Relaxed structures from a DFT study of an O vacancy in amorphous InGaZnO4 of low density (5.53 g/cm³)

They can include metastable forms and reference structures, such as a clean host or a free molecule. Learned potentials proposed many of the starting structures, and made any amorphous part.

A periodic cell (Ga24In24O95Zn24, charge +2), relaxed in r2SCAN:
167
Lattice="13.1285 0 0 0 13.1285 0 0 0 13.1285" pbc="T T T"
Zn 6.137 3.621 0.086
O 7.647 0.113 0.212
In 10.109 5.987 0.221
O 11.62 7.412 0.223
O 0.377 4.52 0.299
O 1.307 7.717 0.326
Zn 0.124 10.913 0.394
O 11.421 11.681 0.482
In 5.576 10.059 0.636
Ga 5.935 0.432 0.733
O 6.449 8.106 0.709
O 12.898 1.461 0.758
Zn 8.513 8.649 0.804
O 2.768 5.414 0.85
O 4.931 12.039 0.949
O 5.74 5.319 1.065
O 3.619 9.621 1.119
Zn 9.235 2.805 1.311
O 10.661 4.297 1.277
O 7.702 10.44 1.317
Zn 0.877 5.985 1.543
In 2.959 11.66 1.583
Ga 2.1 8.74 1.677
Zn 3.812 1.937 1.763
O 9.394 7.286 1.909
O 1.049 10.272 1.997
O 2.323 0.61 2.086
Ga 4.149 5.178 2.067
Zn 11.397 7.754 2.118
O 5.644 1.245 2.363
Zn 0.741 1.823 2.509
In 6.529 6.946 2.47
O 3.825 3.554 2.824
O 12.782 6.568 2.823
O 9.725 2.479 3.072
O 2.227 7.665 3.127
O 12.919 3.274 3.304
Zn 11.097 3.951 3.296
O 4.673 6.453 3.326
In 7.771 10.742 3.358
O 7.226 8.66 3.56
O 7.632 5.688 3.707
O 3.016 11.348 3.694
O 5.879 11.527 3.76
Ga 5.986 0.289 3.888
Zn 1.032 10.556 3.996
Zn 2.315 0.09 4.136
In 9.399 6.79 4.139
O 11.101 8.142 4.075
O 7.782 0.229 4.329
Ga 3.553 7.557 4.349
O 1.859 1.936 4.446
Ga 12.886 7.419 4.438
Ga 8.91 1.721 4.474
O 10.529 5.152 4.73
Ga 4.435 10.793 4.7
O 9.308 10.861 4.651
O 4.529 0.918 4.868
In 3.693 3.041 4.856
Ga 0.614 3.23 4.945
O 4.644 8.968 4.935
O 0.773 12.253 4.869
Ga 7.091 4.607 5.048
O 0.59 8.959 4.955
O 7.891 2.949 5.409
Zn 10.305 9.393 5.362
O 5.338 4.309 5.53
O 2.019 4.27 5.58
In 6.724 8.675 5.579
O 10.02 0.924 5.732
O 8.781 7.985 5.822
Zn 9.085 12.377 5.771
O 13.077 6.294 5.925
O 3.092 6.889 6.04
O 12.45 3.217 6.231
O 4.442 11.592 6.342
Ga 1.643 5.801 6.489
Ga 4.257 0.394 6.659
In 11.384 5.037 6.677
O 7.843 5.185 6.671
O 7.038 10.487 6.662
Ga 1.101 12.349 6.676
Zn 0.299 9.394 6.768
O 11.423 9.862 6.858
In 11.456 1.584 7.05
O 4.018 2.492 7.017
O 2.464 0.381 7.122
Ga 8.303 3.448 7.211
Ga 5.274 3.837 7.336
O 6.308 7.624 7.311
O 1.536 10.714 7.348
O 12.674 12.965 7.484
O 10.061 3.41 7.622
In 8.366 6.912 7.685
In 4.376 7.135 7.729
Ga 5.725 11.41 7.746
O 10.573 6.674 7.801
O 9.367 11.915 7.766
O 5.572 0.154 7.946
Zn 2.388 2.158 7.901
Zn 11.357 11.624 7.882
Ga 8.315 10.373 8.002
O 6.747 3.051 8.114
O 4.605 5.174 8.403
O 1.526 5.72 8.362
O 0.166 8.579 8.626
In 11.152 8.624 8.56
Zn 2.916 10.202 8.567
O 8.957 8.826 8.713
O 0.84 2.507 8.761
O 3.015 8.192 8.826
O 11.912 4.79 9.037
O 4.738 10.524 9.04
O 11.169 1.223 9.091
Zn 6.006 1.634 9.227
Ga 1.419 7.374 9.216
O 7.189 11.147 9.258
Zn 8.582 12.668 9.472
O 8.756 6.009 9.625
O 11.513 10.569 9.551
In 10.74 3.109 9.784
In 0.682 4.294 9.81
Ga 10.682 5.984 9.767
In 13.092 1.022 10.018
Zn 0.269 10.179 9.962
O 4.428 2.56 10.112
Zn 5.95 9.554 10.137
O 1.985 10.854 10.184
O 8.794 2.782 10.32
O 7.128 0.548 10.383
In 4.338 4.676 10.409
O 10.93 7.667 10.494
Zn 5.821 12.213 10.648
O 6.711 7.965 10.675
In 8.778 8.017 10.832
O 1.866 0.841 11.048
O 12.549 2.906 11.04
O 0.86 6.986 10.953
O 2.315 4.46 11.113
In 8.258 4.592 11.197
Ga 2.474 12.189 11.24
O 9.406 12.378 11.25
O 4.181 12.903 11.316
O 4.163 6.573 11.4
O 6.182 4.7 11.465
O 10.48 4.864 11.459
O 12.35 12.838 11.451
Ga 3.835 1.612 11.573
In 11.044 10.999 11.555
In 8.493 1.378 11.863
O 12.82 9.75 11.921
O 6.255 10.673 11.852
Zn 2.509 6.823 12.186
Ga 12.92 7.929 12.188
O 9.29 9.566 12.242
In 6.052 6.713 12.275
O 8.328 6.503 12.395
In 8.135 11.351 12.564
O 5.26 1.889 12.896
Ga 2.042 4.044 12.896
O 10.365 1.669 12.961
O 8.029 3.209 13.03
In 11.896 3.303 12.991
O 1.767 12.001 12.989
Ga 11.618 0.302 13.077
Zn 1.409 0.853 13.057
O 2.763 2.367 13.086

A periodic cell (Ga24In24O95Zn24, charge +2), relaxed in HSE06:
167
Lattice="13.1285 0 0 0 13.1285 0 0 0 13.1285" pbc="T T T"
Zn 6.158 3.617 0.084
O 7.657 0.104 0.194
In 10.129 5.984 0.186
O 11.644 7.39 0.205
O 0.39 4.506 0.332
O 1.336 7.716 0.317
Zn 0.134 10.91 0.391
O 11.425 11.67 0.478
In 5.592 10.046 0.618
O 6.446 8.089 0.717
Ga 5.963 0.416 0.759
O 12.908 1.441 0.787
Zn 8.516 8.62 0.779
O 2.78 5.409 0.863
O 4.964 12.02 0.96
O 5.748 5.31 1.074
O 3.639 9.622 1.079
Zn 9.244 2.801 1.299
O 10.661 4.298 1.251
O 7.706 10.419 1.314
Zn 0.893 5.993 1.549
In 2.991 11.649 1.572
Zn 3.858 1.94 1.748
Ga 2.13 8.743 1.661
O 9.415 7.273 1.897
O 1.073 10.262 1.978
O 2.363 0.608 2.065
Ga 4.16 5.165 2.07
Zn 11.396 7.733 2.11
O 5.681 1.219 2.386
Zn 0.742 1.807 2.549
In 6.517 6.936 2.473
O 3.85 3.543 2.833
O 12.806 6.602 2.825
O 9.696 2.493 3.074
O 2.258 7.695 3.119
O 12.894 3.264 3.322
Zn 11.075 3.941 3.304
O 4.675 6.443 3.326
In 7.763 10.686 3.349
O 7.203 8.639 3.571
O 7.623 5.699 3.717
O 3.054 11.328 3.663
O 5.912 11.52 3.791
Ga 5.992 0.278 3.916
Zn 1.049 10.544 3.97
Zn 2.372 0.089 4.121
In 9.391 6.785 4.139
O 11.082 8.129 4.079
Ga 3.563 7.551 4.349
O 7.767 0.266 4.39
O 1.845 1.943 4.417
Ga 12.863 7.427 4.448
Ga 8.901 1.743 4.489
O 9.287 10.867 4.635
O 10.524 5.161 4.734
Ga 4.45 10.784 4.697
O 0.825 12.25 4.824
O 4.501 0.898 4.863
In 3.681 3.038 4.854
Ga 0.603 3.233 4.947
O 4.648 8.962 4.938
O 0.568 8.966 4.951
Ga 7.078 4.618 5.056
Zn 10.287 9.398 5.346
O 7.897 2.979 5.417
O 5.33 4.294 5.53
O 2.012 4.26 5.581
In 6.71 8.66 5.59
O 10.018 0.944 5.731
O 8.758 7.974 5.812
Zn 9.066 12.398 5.753
O 13.07 6.284 5.915
O 3.092 6.873 6.032
O 12.457 3.223 6.253
O 4.43 11.59 6.334
Ga 1.635 5.797 6.479
Ga 1.072 12.355 6.638
Ga 4.234 0.383 6.656
In 11.376 5.037 6.673
O 7.818 5.195 6.68
O 7.007 10.464 6.669
Zn 0.275 9.417 6.761
O 11.394 9.843 6.859
In 11.456 1.587 7.037
O 4.009 2.49 7.007
O 2.436 0.386 7.092
Ga 8.296 3.467 7.215
Ga 5.263 3.832 7.333
O 6.285 7.602 7.303
O 12.601 12.944 7.346
O 1.497 10.739 7.361
O 10.052 3.424 7.628
In 8.355 6.916 7.678
In 4.362 7.116 7.723
Ga 5.7 11.402 7.747
O 10.56 6.668 7.794
O 9.338 11.913 7.758
Zn 2.375 2.144 7.893
Zn 11.332 11.614 7.867
O 5.535 0.146 7.953
Ga 8.293 10.373 7.992
O 6.739 3.05 8.105
O 4.591 5.163 8.409
O 1.507 5.732 8.35
O 0.144 8.583 8.619
In 11.133 8.627 8.556
Zn 2.894 10.204 8.569
O 8.938 8.828 8.695
O 0.889 2.53 8.836
O 3.002 8.183 8.796
O 4.726 10.501 9.025
O 11.264 1.276 9.085
O 11.912 4.804 9.05
Zn 6 1.633 9.221
Ga 1.403 7.386 9.194
O 7.17 11.147 9.25
Zn 8.554 12.644 9.48
O 8.727 6.008 9.607
O 11.503 10.576 9.55
Ga 10.652 5.99 9.744
In 10.756 3.128 9.782
In 0.683 4.329 9.817
Zn 0.262 10.179 9.952
In 13.112 1.093 10.109
Zn 5.946 9.568 10.144
O 4.448 2.575 10.161
O 1.974 10.87 10.187
O 8.829 2.774 10.333
O 7.129 0.56 10.389
In 4.351 4.682 10.418
O 10.887 7.673 10.461
O 6.715 7.986 10.703
Zn 5.826 12.232 10.678
In 8.771 8.02 10.82
O 0.87 7.02 10.941
O 1.87 0.839 11.087
O 12.544 2.957 11.079
O 2.312 4.513 11.122
In 8.264 4.587 11.18
Ga 2.471 12.192 11.249
O 9.403 12.369 11.251
O 4.175 12.912 11.324
O 10.448 4.887 11.423
O 4.194 6.564 11.407
O 6.2 4.704 11.468
In 11.052 11.013 11.548
O 12.342 12.859 11.466
Ga 3.837 1.615 11.601
In 8.515 1.37 11.86
O 12.815 9.753 11.919
O 6.272 10.686 11.858
Zn 2.519 6.815 12.151
Ga 12.955 7.942 12.206
O 9.288 9.568 12.229
In 6.074 6.709 12.274
O 8.343 6.513 12.39
In 8.152 11.341 12.576
Ga 2.048 4.06 12.898
O 10.379 1.658 12.98
O 5.234 1.88 12.968
O 8.035 3.189 13.011
In 11.929 3.276 13.042
O 1.786 11.992 12.999
Ga 11.625 0.292 13.102
Zn 1.45 0.843 13.122
O 2.761 2.39 13.074

A periodic cell (Ga24In24O95Zn24, charge +2), relaxed in r2SCAN:
167
Lattice="13.1285 0 0 0 13.1285 0 0 0 13.1285" pbc="T T T"
O 5.113 1.907 0.033
Ga 11.513 0.341 0.139
Zn 6.208 3.646 0.13
O 7.737 0.19 0.152
O 1.407 7.428 0.302
Zn 0 10.751 0.285
O 11.183 11.585 0.418
Zn 1.424 0.706 0.517
In 5.651 9.983 0.545
O 3.046 5.074 0.62
O 0.429 4.038 0.684
Ga 6.096 0.428 0.83
In 10.018 6.523 0.775
O 6.05 8.03 0.76
Zn 9.781 10.037 0.766
O 3.516 9.738 0.916
O 10.751 8.49 1.03
O 5.154 11.987 0.956
O 5.912 5.247 1.173
O 7.926 10.618 1.153
O 12.837 0.978 1.262
Zn 9.316 2.889 1.27
O 10.601 4.479 1.323
Zn 0.361 5.986 1.26
Ga 2.121 8.632 1.44
In 3.155 11.679 1.465
Zn 4.107 1.945 1.903
O 0.623 9.818 1.9
O 2.776 0.526 2.004
Ga 4.242 5.121 2.004
Zn 12.987 2.624 2.061
Zn 12.146 8.574 2.264
O 8.756 6.549 2.377
O 5.911 1.256 2.451
In 6.689 6.964 2.458
O 13.002 6.908 2.83
O 3.922 3.537 2.887
O 9.658 2.581 3.093
O 4.625 6.497 3.172
O 2.462 8.329 3.209
In 7.743 10.776 3.237
Zn 10.826 4.157 3.397
O 12.726 3.674 3.516
O 7.143 8.838 3.49
O 2.837 11.392 3.746
Zn 1.472 9.937 3.813
O 5.828 11.583 3.76
Zn 2.549 0.236 4.001
Ga 6.009 0.305 4.001
O 11.081 8.216 4.14
In 9.34 6.936 4.314
Ga 3.674 7.57 4.308
O 1.823 1.886 4.466
Ga 8.867 1.867 4.54
O 7.18 6.395 4.509
O 9.323 11.003 4.508
O 7.736 0.371 4.558
Ga 12.742 7.405 4.574
Ga 4.407 10.811 4.709
O 4.452 0.895 4.855
In 3.66 3.068 4.899
O 10.407 5.264 4.912
Ga 0.595 3.165 4.955
O 4.652 9.009 4.998
O 0.506 8.958 5.077
Ga 6.995 4.815 5.311
Zn 10.298 9.567 5.316
O 7.929 3.19 5.433
In 6.726 8.588 5.51
O 2.004 4.219 5.58
O 5.258 4.324 5.641
O 10.02 1.007 5.719
Zn 9.043 12.449 5.734
O 13.067 6.232 5.947
O 3.139 6.839 5.953
O 8.813 8.206 5.971
O 12.529 3.183 6.338
O 4.401 11.612 6.344
Ga 1.671 5.788 6.419
O 7.018 10.486 6.593
Ga 4.213 0.397 6.699
In 11.42 5.007 6.744
Zn 0.318 9.603 6.822
O 11.424 9.925 6.835
In 11.496 1.545 7.027
O 4.019 2.441 7.039
O 7.671 5.194 7.029
O 2.408 0.457 7.078
O 12.655 12.884 7.196
Ga 8.286 3.461 7.303
Ga 5.275 3.762 7.41
O 6.292 7.747 7.391
O 10.055 3.392 7.627
O 1.595 10.743 7.639
In 4.418 7.011 7.668
Ga 5.741 11.386 7.695
O 9.329 11.944 7.704
O 10.554 6.713 7.813
In 8.322 7.012 7.774
Zn 11.311 11.672 7.813
Zn 2.374 2.231 7.907
Ga 8.339 10.332 7.891
Ga 1.206 12.488 7.868
O 5.546 0.124 7.963
O 6.73 2.876 8.08
O 1.605 5.699 8.275
O 4.611 5.097 8.461
In 11.165 8.666 8.511
O 0.164 8.54 8.573
O 3.07 8.105 8.74
O 9.032 8.886 8.779
Zn 2.975 10.045 8.805
O 11.937 4.811 8.932
O 1.005 2.553 9.009
O 11.307 1.255 9.092
Ga 1.45 7.347 9.118
O 4.747 10.686 9.142
O 7.217 11.059 9.175
Zn 6.013 1.582 9.288
Zn 8.38 12.667 9.387
O 11.679 10.645 9.465
In 10.69 3.112 9.71
Ga 10.66 5.997 9.665
O 8.75 6.144 9.693
O 1.313 12.823 9.749
In 0.691 4.434 9.801
Zn 0.34 10.003 10.029
Zn 6.031 9.554 10.072
In 13.066 1.175 10.246
O 8.692 2.788 10.235
O 4.495 2.545 10.251
O 6.916 0.395 10.499
In 4.349 4.671 10.483
O 11.049 7.634 10.515
Zn 5.414 12.16 10.516
O 2.129 10.268 10.587
O 6.768 8.015 10.742
O 0.798 6.84 10.784
In 8.828 8.061 10.954
O 12.582 3.077 11.105
O 9.396 12.611 11.073
O 2.274 4.539 11.185
O 10.428 4.738 11.154
Ga 2.211 11.97 11.177
In 8.296 4.657 11.263
O 4.191 6.6 11.305
In 11.046 11.229 11.338
O 3.81 12.921 11.312
O 6.212 4.726 11.518
Ga 3.938 1.586 11.698
O 12.351 12.968 11.681
In 8.57 1.433 11.804
Ga 12.547 7.68 11.811
O 6.115 10.726 11.757
O 12.65 9.554 11.89
O 9.361 9.92 11.859
Zn 2.494 6.607 12.089
In 7.971 11.507 12.236
In 6.051 6.741 12.284
O 8.468 6.535 12.453
O 2.35 2.038 12.575
In 11.687 4.045 12.712
Ga 2.027 3.829 12.889
O 10.414 1.798 13.008
O 8.055 3.201 12.987
O 12.012 6.307 12.95
O 1.625 11.967 13.003

A periodic cell (Ga24In24O95Zn24, charge +2), relaxed in HSE06:
167
Lattice="13.1285 0 0 0 13.1285 0 0 0 13.1285" pbc="T T T"
O 5.109 1.899 0.047
O 7.705 0.173 0.125
Ga 11.512 0.325 0.14
Zn 6.228 3.654 0.143
O 1.493 7.382 0.346
Zn 0.014 10.74 0.272
O 11.2 11.57 0.407
Zn 1.432 0.705 0.521
In 5.641 9.97 0.532
O 3.146 4.987 0.593
O 0.448 4.075 0.663
Ga 6.083 0.411 0.83
In 10.007 6.531 0.788
O 6.057 8.025 0.756
Zn 9.799 10.039 0.756
O 3.523 9.742 0.923
O 5.154 11.964 0.966
O 10.737 8.48 1.056
O 12.836 0.991 1.241
Zn 9.357 2.878 1.246
O 5.947 5.228 1.226
O 7.934 10.609 1.156
O 10.626 4.486 1.284
Zn 0.373 6.017 1.266
Ga 2.148 8.626 1.457
In 3.161 11.678 1.464
Zn 4.122 1.946 1.92
O 0.635 9.801 1.886
O 2.783 0.519 2.003
Zn 12.972 2.659 2.007
Ga 4.269 5.094 2.025
Zn 12.145 8.57 2.271
O 8.759 6.557 2.388
O 5.912 1.225 2.453
In 6.691 6.953 2.46
O 13.003 6.912 2.846
O 3.932 3.524 2.926
O 9.633 2.609 3.094
O 4.618 6.499 3.167
O 2.475 8.339 3.226
In 7.735 10.74 3.228
Zn 10.828 4.146 3.41
O 12.717 3.637 3.513
O 7.122 8.823 3.498
O 2.852 11.386 3.737
Zn 1.47 9.937 3.804
O 5.853 11.579 3.779
Zn 2.558 0.237 3.994
Ga 6.018 0.301 4.013
O 11.067 8.204 4.149
In 9.334 6.921 4.323
Ga 3.682 7.566 4.314
O 1.83 1.871 4.518
Ga 8.869 1.887 4.546
O 7.181 6.378 4.501
O 9.302 11.003 4.492
O 7.729 0.409 4.588
Ga 12.731 7.414 4.584
Ga 4.419 10.805 4.704
O 4.458 0.886 4.864
In 3.649 3.064 4.925
O 10.42 5.272 4.917
Ga 0.592 3.155 4.95
O 4.656 9.006 5
O 0.484 8.977 5.07
Ga 6.983 4.815 5.321
Zn 10.284 9.567 5.303
O 7.938 3.208 5.444
In 6.72 8.575 5.514
O 1.991 4.23 5.554
O 10.04 1.019 5.704
O 5.255 4.313 5.653
Zn 9.045 12.464 5.713
O 13.063 6.24 5.95
O 3.141 6.83 5.956
O 8.797 8.19 5.965
O 12.524 3.184 6.333
O 4.4 11.603 6.338
Ga 1.665 5.786 6.408
O 7 10.458 6.608
Ga 4.214 0.382 6.696
In 11.422 5.008 6.743
Zn 0.302 9.614 6.817
O 11.404 9.923 6.833
In 11.499 1.55 7.02
O 4.017 2.442 7.047
O 7.664 5.204 7.032
O 2.425 0.434 7.122
O 12.646 12.889 7.206
Ga 8.282 3.479 7.307
Ga 5.269 3.766 7.419
O 6.276 7.719 7.378
O 10.048 3.41 7.634
In 4.406 7.001 7.671
O 1.563 10.743 7.677
Ga 5.731 11.377 7.694
O 9.315 11.942 7.69
O 10.544 6.713 7.806
In 8.311 7.014 7.773
Zn 11.298 11.668 7.81
Zn 2.394 2.193 7.95
Ga 8.33 10.335 7.888
Ga 1.191 12.49 7.888
O 5.542 0.114 7.958
O 6.729 2.892 8.084
O 1.585 5.7 8.265
O 4.603 5.097 8.473
In 11.148 8.669 8.495
O 0.14 8.535 8.564
O 3.053 8.093 8.723
O 9.024 8.884 8.765
Zn 2.973 10.034 8.819
O 11.94 4.821 8.928
O 1.02 2.545 9.039
O 11.322 1.292 9.079
Ga 1.429 7.348 9.098
O 4.747 10.682 9.142
O 7.213 11.056 9.172
Zn 6.003 1.588 9.278
Zn 8.367 12.663 9.386
O 11.658 10.642 9.465
Ga 10.644 6.002 9.64
In 10.687 3.127 9.705
O 8.74 6.151 9.69
In 0.693 4.422 9.779
O 1.295 12.84 9.764
Zn 0.33 10.009 10.008
Zn 6.045 9.569 10.082
In 13.049 1.187 10.257
O 4.497 2.565 10.275
O 8.713 2.794 10.26
O 6.914 0.408 10.482
In 4.362 4.681 10.497
O 11.035 7.637 10.491
Zn 5.421 12.165 10.513
O 2.115 10.288 10.586
O 0.802 6.883 10.781
O 6.782 8.031 10.762
In 8.831 8.056 10.952
O 12.569 3.097 11.105
O 10.428 4.758 11.132
O 9.378 12.59 11.073
O 2.263 4.565 11.171
Ga 2.212 11.984 11.173
In 8.305 4.655 11.274
O 4.211 6.603 11.3
In 11.036 11.233 11.33
O 3.81 12.934 11.299
O 6.224 4.75 11.534
Ga 3.941 1.591 11.71
O 12.33 12.971 11.668
In 8.565 1.423 11.807
Ga 12.519 7.694 11.764
O 6.121 10.733 11.767
O 12.642 9.553 11.877
O 9.364 9.914 11.855
Zn 2.496 6.618 12.049
In 7.977 11.492 12.25
In 6.059 6.754 12.277
O 8.493 6.537 12.447
O 2.342 2.04 12.56
In 11.725 4.151 12.673
Ga 2.044 3.833 12.87
O 12.019 6.349 12.942
O 10.366 1.726 13.024
O 8.063 3.199 12.976
O 1.639 11.97 13.002

A periodic cell (Ga24In24O95Zn24, charge +2), relaxed in r2SCAN:
167
Lattice="13.1285 0 0 0 13.1285 0 0 0 13.1285" pbc="T T T"
O 7.705 0.163 0.14
Zn 6.191 3.63 0.134
Ga 11.478 0.314 0.172
O 1.426 7.387 0.33
Zn 13.099 10.726 0.302
O 11.157 11.555 0.436
Zn 1.396 0.688 0.509
In 5.635 9.966 0.544
O 3.082 5.004 0.615
O 0.423 4.03 0.685
Ga 6.061 0.413 0.8
In 9.999 6.508 0.765
O 6.043 8.012 0.751
Zn 9.762 10.015 0.763
O 3.507 9.72 0.93
O 5.12 11.975 0.927
O 10.734 8.469 1.028
O 7.904 10.599 1.144
O 5.907 5.222 1.183
O 12.818 0.952 1.275
Zn 9.306 2.891 1.269
O 10.604 4.47 1.316
Zn 0.35 5.976 1.267
Ga 2.119 8.61 1.456
In 3.134 11.664 1.471
Zn 4.093 1.945 1.915
O 0.612 9.792 1.904
O 2.755 0.529 1.998
Zn 12.951 2.614 2.043
Ga 4.239 5.083 2.029
Zn 12.127 8.555 2.268
O 5.892 1.243 2.422
O 8.745 6.524 2.37
In 6.68 6.952 2.452
O 12.979 6.885 2.838
O 3.915 3.51 2.935
O 9.64 2.589 3.095
O 4.616 6.487 3.167
O 2.449 8.317 3.228
In 7.745 10.771 3.232
Zn 10.828 4.146 3.404
O 12.71 3.605 3.538
O 7.156 8.828 3.481
O 2.835 11.385 3.735
O 5.826 11.581 3.735
Zn 1.464 9.932 3.815
Zn 2.553 0.235 3.98
Ga 6.01 0.304 3.983
O 11.071 8.215 4.134
In 9.337 6.93 4.302
Ga 3.673 7.556 4.312
O 7.738 0.366 4.54
Ga 8.868 1.861 4.543
O 7.177 6.39 4.5
O 9.325 11.004 4.501
O 1.83 1.815 4.632
Ga 12.734 7.404 4.58
Ga 4.413 10.803 4.693
O 4.454 0.889 4.848
O 10.406 5.26 4.911
Ga 0.604 3.144 4.98
In 3.64 3.06 4.969
O 4.66 9.002 4.981
O 0.483 8.967 5.073
Ga 6.995 4.808 5.298
Zn 10.296 9.566 5.313
O 7.913 3.172 5.442
O 1.989 4.297 5.439
In 6.73 8.577 5.501
O 5.257 4.343 5.644
O 10.027 1.006 5.723
Zn 9.045 12.446 5.735
O 13.056 6.255 5.97
O 3.135 6.85 5.964
O 8.816 8.195 5.965
O 4.411 11.608 6.324
O 12.545 3.197 6.369
Ga 1.666 5.785 6.408
O 7.037 10.472 6.581
Ga 4.262 0.401 6.691
In 11.422 5.007 6.745
Zn 0.314 9.608 6.821
O 11.416 9.925 6.835
In 11.525 1.536 7.019
O 7.68 5.196 7.009
O 4.069 2.445 7.076
O 12.697 12.879 7.184
Ga 8.297 3.467 7.3
Ga 5.305 3.784 7.408
O 6.292 7.746 7.387
O 2.621 0.411 7.491
O 10.061 3.389 7.63
O 1.595 10.742 7.63
In 4.416 7.016 7.669
Ga 5.759 11.374 7.669
O 9.34 11.94 7.704
O 10.552 6.701 7.818
In 8.322 7.008 7.767
Zn 11.333 11.676 7.812
O 5.685 0.122 7.864
Ga 8.355 10.323 7.885
Ga 1.227 12.49 7.917
O 6.754 2.932 8.138
O 1.605 5.684 8.269
Zn 2.824 2.07 8.521
O 4.617 5.104 8.468
In 11.166 8.659 8.508
O 0.161 8.535 8.568
O 3.065 8.098 8.742
O 9.033 8.871 8.776
Zn 2.976 10.041 8.794
O 11.943 4.797 8.935
O 11.335 1.249 9.082
O 1.128 2.468 9.111
Ga 1.442 7.337 9.113
O 4.752 10.694 9.119
Zn 6.066 1.54 9.226
O 7.227 11.031 9.174
Zn 8.364 12.65 9.384
O 11.672 10.637 9.464
In 10.688 3.093 9.71
Ga 10.653 5.98 9.66
O 8.738 6.124 9.684
In 0.702 4.37 9.756
O 1.201 12.705 9.819
Zn 0.343 10.008 10.021
O 4.321 2.466 10.114
Zn 6.029 9.54 10.054
O 8.695 2.751 10.242
In 13.063 1.157 10.286
O 6.875 0.38 10.501
In 4.318 4.668 10.473
O 11.036 7.619 10.512
Zn 5.395 12.132 10.518
O 2.145 10.212 10.593
O 6.752 7.993 10.73
O 0.804 6.862 10.79
In 8.811 8.041 10.944
O 12.555 3.071 11.105
O 10.406 4.728 11.147
O 9.373 12.593 11.07
O 2.26 4.538 11.181
In 8.273 4.629 11.245
Ga 2.193 11.909 11.2
O 4.183 6.591 11.308
In 11.035 11.216 11.337
O 3.777 12.894 11.286
O 6.173 4.673 11.498
Ga 3.896 1.555 11.677
O 6.097 10.698 11.749
O 12.305 12.962 11.71
In 8.566 1.411 11.819
Ga 12.53 7.677 11.794
O 12.637 9.55 11.889
O 9.35 9.898 11.852
Zn 2.476 6.61 12.07
In 7.955 11.478 12.228
In 6.042 6.716 12.279
O 8.438 6.506 12.443
O 2.307 2.014 12.544
In 11.687 4.069 12.699
Ga 2.017 3.811 12.883
O 12.006 6.306 12.944
O 10.378 1.764 13.039
O 8.037 3.192 12.983
O 1.606 11.94 13.02
O 5.082 1.895 13.117
